Relaxed structures from a DFT study of these cases:
- a single Cu adatom on bare TiN(100)
- a 2-atom Cu cluster on bare TiN(100)
- a 3-atom Cu cluster on bare TiN(100)
- a 4-atom Cu cluster on bare TiN(100)
- a 5-atom Cu cluster on bare TiN(100)
- a 6-atom Cu cluster on bare TiN(100)

They can include metastable forms and reference structures, such as a clean host or a free molecule. Learned potentials proposed many of the starting structures, and made any amorphous part.

A slab (Cu6N52Ti52), relaxed in r2SCAN+rVV10 with the first 52 atoms held:
110
Lattice="10.77 0 0 0 10.77 0 0 0 24.9" pbc="T T F"
N 0 0 2
Ti 2.071 0.414 2
N 4.142 0.828 2
Ti 6.214 1.243 2
N 8.285 1.657 2
Ti 10.356 2.071 2
N 1.657 2.485 2
Ti 3.728 2.9 2
N 5.799 3.314 2
Ti 7.87 3.728 2
N 9.942 4.142 2
Ti 1.243 4.556 2
N 3.314 4.971 2
Ti 5.385 5.385 2
N 7.456 5.799 2
Ti 9.527 6.214 2
N 0.828 6.628 2
Ti 2.9 7.042 2
N 4.971 7.456 2
Ti 7.042 7.87 2
N 9.113 8.285 2
Ti 0.414 8.699 2
N 2.485 9.113 2
Ti 4.556 9.527 2
N 6.628 9.942 2
Ti 8.699 10.356 2
Ti 0 0 4.112
N 2.071 0.414 4.112
Ti 4.142 0.828 4.112
N 6.214 1.243 4.112
Ti 8.285 1.657 4.112
N 10.356 2.071 4.112
Ti 1.657 2.485 4.112
N 3.728 2.9 4.112
Ti 5.799 3.314 4.112
N 7.87 3.728 4.112
Ti 9.942 4.142 4.112
N 1.243 4.556 4.112
Ti 3.314 4.971 4.112
N 5.385 5.385 4.112
Ti 7.456 5.799 4.112
N 9.527 6.214 4.112
Ti 0.828 6.628 4.112
N 2.9 7.042 4.112
Ti 4.971 7.456 4.112
N 7.042 7.87 4.112
Ti 9.113 8.285 4.112
N 0.414 8.699 4.112
Ti 2.485 9.113 4.112
N 4.556 9.527 4.112
Ti 6.628 9.942 4.112
N 8.699 10.356 4.112
N 0 0.002 6.238
Ti 2.069 0.412 6.227
N 4.141 0.827 6.237
Ti 6.213 1.252 6.22
Ti 10.357 2.075 6.229
N 1.656 2.484 6.239
Ti 3.727 2.894 6.22
Ti 7.87 3.73 6.238
Ti 1.236 4.554 6.221
Ti 5.387 5.381 6.246
N 7.457 5.799 6.22
Ti 9.525 6.215 6.237
Ti 2.901 7.046 6.213
Ti 7.045 7.869 6.246
Ti 0.411 8.698 6.228
N 2.482 9.113 6.239
Ti 4.553 9.528 6.223
Ti 8.702 10.356 6.21
N 8.286 1.657 6.256
N 5.796 3.313 6.265
N 9.943 4.141 6.262
N 3.311 4.97 6.252
N 0.829 6.627 6.256
N 4.97 7.458 6.271
N 9.114 8.288 6.265
N 6.628 9.945 6.252
Ti 0.011 0.011 8.24
Ti 4.132 0.817 8.239
Ti 1.666 2.476 8.241
Ti 7.465 5.794 8.225
Ti 2.475 9.122 8.241
Ti 8.295 1.63 8.268
Ti 5.758 3.267 8.317
N 7.887 3.717 8.31
Ti 9.991 4.109 8.327
Ti 3.284 4.964 8.254
N 5.345 5.377 8.346
N 9.545 6.203 8.31
Ti 0.855 6.635 8.268
Ti 4.929 7.485 8.307
N 7.033 7.912 8.347
Ti 9.141 8.341 8.315
Ti 6.617 9.971 8.254
N 2.071 0.413 8.392
N 6.205 1.236 8.383
N 10.367 2.058 8.38
N 3.721 2.89 8.385
N 1.254 4.55 8.383
N 2.892 7.047 8.39
N 0.422 8.709 8.381
N 4.548 9.535 8.389
N 8.704 10.365 8.388
Cu 7.702 3.868 10.214
Cu 5.784 5.417 10.239
Cu 9.333 6.316 10.214
Cu 7.164 7.488 10.239
Cu 9.661 4.33 11.396
Cu 7.629 5.684 11.689

A slab (Cu6N52Ti52), relaxed in RPBE with the first 52 atoms held:
110
Lattice="10.77 0 0 0 10.77 0 0 0 24.9" pbc="T T F"
N 0 0 2
Ti 2.071 0.414 2
N 4.142 0.828 2
Ti 6.214 1.243 2
N 8.285 1.657 2
Ti 10.356 2.071 2
N 1.657 2.485 2
Ti 3.728 2.9 2
N 5.799 3.314 2
Ti 7.87 3.728 2
N 9.942 4.142 2
Ti 1.243 4.556 2
N 3.314 4.971 2
Ti 5.385 5.385 2
N 7.456 5.799 2
Ti 9.527 6.214 2
N 0.828 6.628 2
Ti 2.9 7.042 2
N 4.971 7.456 2
Ti 7.042 7.87 2
N 9.113 8.285 2
Ti 0.414 8.699 2
N 2.485 9.113 2
Ti 4.556 9.527 2
N 6.628 9.942 2
Ti 8.699 10.356 2
Ti 0 0 4.112
N 2.071 0.414 4.112
Ti 4.142 0.828 4.112
N 6.214 1.243 4.112
Ti 8.285 1.657 4.112
N 10.356 2.071 4.112
Ti 1.657 2.485 4.112
N 3.728 2.9 4.112
Ti 5.799 3.314 4.112
N 7.87 3.728 4.112
Ti 9.942 4.142 4.112
N 1.243 4.556 4.112
Ti 3.314 4.971 4.112
N 5.385 5.385 4.112
Ti 7.456 5.799 4.112
N 9.527 6.214 4.112
Ti 0.828 6.628 4.112
N 2.9 7.042 4.112
Ti 4.971 7.456 4.112
N 7.042 7.87 4.112
Ti 9.113 8.285 4.112
N 0.414 8.699 4.112
Ti 2.485 9.113 4.112
N 4.556 9.527 4.112
Ti 6.628 9.942 4.112
N 8.699 10.356 4.112
Ti 8.699 10.356 6.248
N 0 0.001 6.299
Ti 2.076 0.417 6.296
N 4.143 0.826 6.297
Ti 6.208 1.238 6.268
N 8.286 1.657 6.272
Ti 10.366 2.07 6.268
N 1.659 2.486 6.302
Ti 3.721 2.897 6.295
N 5.798 3.314 6.28
Ti 7.873 3.729 6.261
N 9.942 4.142 6.27
Ti 1.244 4.554 6.266
N 3.314 4.971 6.316
Ti 5.383 5.388 6.266
N 7.456 5.799 6.27
Ti 9.525 6.213 6.261
N 0.829 6.628 6.28
Ti 2.907 7.045 6.295
N 4.969 7.455 6.302
Ti 7.032 7.872 6.268
N 9.112 8.285 6.272
Ti 0.419 8.703 6.269
N 2.484 9.115 6.297
Ti 4.552 9.524 6.295
N 6.628 9.94 6.299
Ti 8.285 1.665 8.298
Ti 5.836 3.327 8.31
Ti 9.926 4.146 8.297
Ti 7.471 5.795 8.297
Ti 0.791 6.615 8.31
Ti 9.112 8.277 8.298
Ti 6.679 9.945 8.345
Ti 10.718 10.767 8.346
N 2.062 0.409 8.414
Ti 4.215 0.824 8.375
N 6.238 1.249 8.442
Ti 1.593 2.511 8.375
Ti 3.314 4.971 8.363
Ti 5.035 7.43 8.375
N 0.39 8.693 8.443
Ti 2.412 9.117 8.376
N 4.566 9.532 8.414
N 10.342 2.081 8.462
N 3.761 2.932 8.489
N 7.876 3.729 8.477
N 1.221 4.559 8.456
N 5.407 5.383 8.456
N 9.522 6.213 8.477
N 2.866 7.009 8.488
N 7.056 7.86 8.462
N 8.699 10.356 8.484
Cu 2.084 0.506 10.385
Cu 3.438 2.589 10.428
Cu 3.19 7.354 10.43
Cu 4.542 9.438 10.385
Cu 4.075 0.618 11.72
Cu 2.549 9.325 11.719

A slab (Cu6N52Ti52), relaxed in PBEsol with the first 52 atoms held:
110
Lattice="10.77 0 0 0 10.77 0 0 0 24.9" pbc="T T F"
N 0 0 2
Ti 2.071 0.414 2
N 4.142 0.828 2
Ti 6.214 1.243 2
N 8.285 1.657 2
Ti 10.356 2.071 2
N 1.657 2.485 2
Ti 3.728 2.9 2
N 5.799 3.314 2
Ti 7.87 3.728 2
N 9.942 4.142 2
Ti 1.243 4.556 2
N 3.314 4.971 2
Ti 5.385 5.385 2
N 7.456 5.799 2
Ti 9.527 6.214 2
N 0.828 6.628 2
Ti 2.9 7.042 2
N 4.971 7.456 2
Ti 7.042 7.87 2
N 9.113 8.285 2
Ti 0.414 8.699 2
N 2.485 9.113 2
Ti 4.556 9.527 2
N 6.628 9.942 2
Ti 8.699 10.356 2
Ti 0 0 4.112
N 2.071 0.414 4.112
Ti 4.142 0.828 4.112
N 6.214 1.243 4.112
Ti 8.285 1.657 4.112
N 10.356 2.071 4.112
Ti 1.657 2.485 4.112
N 3.728 2.9 4.112
Ti 5.799 3.314 4.112
N 7.87 3.728 4.112
Ti 9.942 4.142 4.112
N 1.243 4.556 4.112
Ti 3.314 4.971 4.112
N 5.385 5.385 4.112
Ti 7.456 5.799 4.112
N 9.527 6.214 4.112
Ti 0.828 6.628 4.112
N 2.9 7.042 4.112
Ti 4.971 7.456 4.112
N 7.042 7.87 4.112
Ti 9.113 8.285 4.112
N 0.414 8.699 4.112
Ti 2.485 9.113 4.112
N 4.556 9.527 4.112
Ti 6.628 9.942 4.112
N 8.699 10.356 4.112
N 10.768 0.002 6.238
Ti 2.077 0.419 6.226
N 4.145 0.825 6.239
Ti 6.208 1.236 6.202
N 8.285 1.657 6.214
Ti 10.364 2.07 6.199
N 1.657 2.488 6.237
Ti 3.72 2.893 6.232
N 5.799 3.313 6.225
Ti 7.873 3.728 6.195
N 9.941 4.143 6.212
Ti 1.244 4.554 6.199
N 3.314 4.971 6.25
Ti 5.384 5.387 6.199
N 7.457 5.799 6.212
Ti 9.525 6.213 6.195
N 0.829 6.629 6.225
Ti 2.908 7.049 6.232
N 4.971 7.454 6.237
Ti 7.034 7.872 6.199
N 9.113 8.285 6.214
Ti 0.42 8.706 6.202
N 2.482 9.117 6.239
Ti 4.551 9.523 6.226
N 6.63 9.94 6.237
Ti 8.699 10.356 6.185
Ti 8.285 1.665 8.195
Ti 5.839 3.327 8.209
Ti 9.924 4.148 8.193
Ti 3.314 4.971 8.245
Ti 7.474 5.794 8.193
Ti 0.788 6.615 8.209
Ti 9.113 8.276 8.195
Ti 6.685 9.946 8.237
Ti 10.713 10.766 8.237
N 2.056 0.409 8.275
Ti 4.231 0.812 8.275
N 6.243 1.248 8.328
N 10.338 2.084 8.341
Ti 1.577 2.519 8.255
N 1.219 4.559 8.341
N 5.409 5.383 8.341
Ti 5.051 7.422 8.255
N 7.06 7.858 8.341
N 0.385 8.693 8.327
Ti 2.397 9.13 8.275
N 4.572 9.533 8.275
N 3.767 2.943 8.353
N 7.877 3.729 8.356
N 9.521 6.212 8.356
N 2.861 6.999 8.353
N 8.699 10.356 8.361
Cu 2.056 0.567 10.165
Cu 3.443 2.54 10.19
Cu 3.185 7.402 10.19
Cu 4.573 9.375 10.165
Cu 4.058 0.566 11.352
Cu 2.569 9.376 11.352

A slab (Cu6N52Ti52), relaxed in RPBE with the first 52 atoms held:
110
Lattice="10.77 0 0 0 10.77 0 0 0 24.9" pbc="T T F"
N 0 0 2
Ti 2.071 0.414 2
N 4.142 0.828 2
Ti 6.214 1.243 2
N 8.285 1.657 2
Ti 10.356 2.071 2
N 1.657 2.485 2
Ti 3.728 2.9 2
N 5.799 3.314 2
Ti 7.87 3.728 2
N 9.942 4.142 2
Ti 1.243 4.556 2
N 3.314 4.971 2
Ti 5.385 5.385 2
N 7.456 5.799 2
Ti 9.527 6.214 2
N 0.828 6.628 2
Ti 2.9 7.042 2
N 4.971 7.456 2
Ti 7.042 7.87 2
N 9.113 8.285 2
Ti 0.414 8.699 2
N 2.485 9.113 2
Ti 4.556 9.527 2
N 6.628 9.942 2
Ti 8.699 10.356 2
Ti 0 0 4.112
N 2.071 0.414 4.112
Ti 4.142 0.828 4.112
N 6.214 1.243 4.112
Ti 8.285 1.657 4.112
N 10.356 2.071 4.112
Ti 1.657 2.485 4.112
N 3.728 2.9 4.112
Ti 5.799 3.314 4.112
N 7.87 3.728 4.112
Ti 9.942 4.142 4.112
N 1.243 4.556 4.112
Ti 3.314 4.971 4.112
N 5.385 5.385 4.112
Ti 7.456 5.799 4.112
N 9.527 6.214 4.112
Ti 0.828 6.628 4.112
N 2.9 7.042 4.112
Ti 4.971 7.456 4.112
N 7.042 7.87 4.112
Ti 9.113 8.285 4.112
N 0.414 8.699 4.112
Ti 2.485 9.113 4.112
N 4.556 9.527 4.112
Ti 6.628 9.942 4.112
N 8.699 10.356 4.112
Ti 2.074 0.416 6.286
N 4.142 0.827 6.266
Ti 6.212 1.24 6.289
N 8.287 1.657 6.29
Ti 10.364 2.072 6.266
N 1.657 2.487 6.304
Ti 3.724 2.897 6.289
N 5.801 3.314 6.303
Ti 7.872 3.732 6.266
N 9.94 4.143 6.274
Ti 1.238 4.556 6.265
N 3.313 4.972 6.29
Ti 5.389 5.384 6.259
N 7.456 5.802 6.274
Ti 9.525 6.215 6.269
N 0.827 6.627 6.273
Ti 2.897 7.046 6.265
N 4.971 7.457 6.293
Ti 7.042 7.874 6.273
N 9.114 8.285 6.274
Ti 0.416 8.697 6.272
N 2.485 9.113 6.299
Ti 4.559 9.531 6.285
N 6.63 9.941 6.304
Ti 8.698 10.353 6.257
N 0.001 10.769 6.293
Ti 4.142 0.828 8.299
Ti 8.313 1.669 8.319
Ti 9.931 4.152 8.303
Ti 3.308 4.999 8.318
Ti 7.466 5.809 8.304
Ti 0.818 6.617 8.301
Ti 4.979 7.428 8.329
Ti 9.123 8.273 8.303
Ti 10.741 10.76 8.329
N 2.06 0.4 8.426
N 6.247 1.255 8.446
Ti 1.614 2.52 8.379
N 3.726 2.933 8.445
Ti 5.83 3.358 8.354
Ti 2.453 9.066 8.371
N 4.549 9.511 8.427
Ti 6.676 9.915 8.377
N 10.349 2.079 8.472
N 7.88 3.737 8.474
N 1.233 4.564 8.471
N 5.391 5.393 8.477
N 9.526 6.213 8.478
N 2.892 7.031 8.469
N 7.051 7.862 8.469
N 0.402 8.687 8.464
N 8.707 10.35 8.475
Cu 2.228 0.53 10.393
Cu 5.877 1.128 10.414
Cu 3.747 2.546 10.414
Cu 4.603 9.719 10.394
Cu 2.686 9.415 11.821
Cu 4.066 0.716 11.958

A slab (Cu6N52Ti52), relaxed in PBEsol with the first 52 atoms held:
110
Lattice="10.77 0 0 0 10.77 0 0 0 24.9" pbc="T T F"
N 0 0 2
Ti 2.071 0.414 2
N 4.142 0.828 2
Ti 6.214 1.243 2
N 8.285 1.657 2
Ti 10.356 2.071 2
N 1.657 2.485 2
Ti 3.728 2.9 2
N 5.799 3.314 2
Ti 7.87 3.728 2
N 9.942 4.142 2
Ti 1.243 4.556 2
N 3.314 4.971 2
Ti 5.385 5.385 2
N 7.456 5.799 2
Ti 9.527 6.214 2
N 0.828 6.628 2
Ti 2.9 7.042 2
N 4.971 7.456 2
Ti 7.042 7.87 2
N 9.113 8.285 2
Ti 0.414 8.699 2
N 2.485 9.113 2
Ti 4.556 9.527 2
N 6.628 9.942 2
Ti 8.699 10.356 2
Ti 0 0 4.112
N 2.071 0.414 4.112
Ti 4.142 0.828 4.112
N 6.214 1.243 4.112
Ti 8.285 1.657 4.112
N 10.356 2.071 4.112
Ti 1.657 2.485 4.112
N 3.728 2.9 4.112
Ti 5.799 3.314 4.112
N 7.87 3.728 4.112
Ti 9.942 4.142 4.112
N 1.243 4.556 4.112
Ti 3.314 4.971 4.112
N 5.385 5.385 4.112
Ti 7.456 5.799 4.112
N 9.527 6.214 4.112
Ti 0.828 6.628 4.112
N 2.9 7.042 4.112
Ti 4.971 7.456 4.112
N 7.042 7.87 4.112
Ti 9.113 8.285 4.112
N 0.414 8.699 4.112
Ti 2.485 9.113 4.112
N 4.556 9.527 4.112
Ti 6.628 9.942 4.112
N 8.699 10.356 4.112
Ti 2.072 0.415 6.215
N 4.141 0.826 6.201
Ti 6.213 1.238 6.224
N 8.288 1.657 6.231
Ti 10.364 2.072 6.2
N 1.655 2.49 6.241
Ti 3.723 2.897 6.225
N 5.801 3.315 6.245
Ti 7.872 3.732 6.2
N 9.94 4.144 6.216
Ti 1.238 4.558 6.198
N 3.313 4.973 6.231
Ti 5.389 5.385 6.193
N 7.456 5.802 6.217
Ti 9.525 6.215 6.202
N 0.827 6.628 6.218
Ti 2.897 7.048 6.2
N 4.971 7.455 6.235
Ti 7.042 7.873 6.205
N 9.115 8.284 6.217
Ti 0.417 8.698 6.206
N 2.483 9.112 6.24
Ti 4.558 9.529 6.215
N 6.631 9.939 6.241
Ti 8.699 10.352 6.191
N 0 10.768 6.235
Ti 4.134 0.816 8.186
Ti 8.316 1.669 8.214
Ti 9.93 4.153 8.2
Ti 3.307 5.003 8.214
Ti 7.465 5.81 8.201
Ti 0.819 6.618 8.201
Ti 4.979 7.427 8.227
Ti 9.124 8.273 8.2
Ti 10.741 10.759 8.226
N 2.059 0.398 8.281
N 6.256 1.255 8.322
Ti 1.608 2.529 8.265
N 3.722 2.942 8.321
Ti 5.829 3.357 8.251
N 7.053 7.861 8.349
N 0.4 8.686 8.348
Ti 2.451 9.062 8.277
N 4.547 9.509 8.281
Ti 6.686 9.913 8.264
N 10.349 2.081 8.353
N 7.879 3.738 8.355
N 1.232 4.566 8.352
N 5.391 5.393 8.358
N 9.526 6.213 8.356
N 2.892 7.03 8.352
N 8.708 10.35 8.356
Cu 2.206 0.571 10.167
Cu 5.825 1.108 10.193
Cu 3.75 2.49 10.193
Cu 4.651 9.713 10.168
Cu 2.676 9.399 11.377
Cu 4.021 0.647 11.644
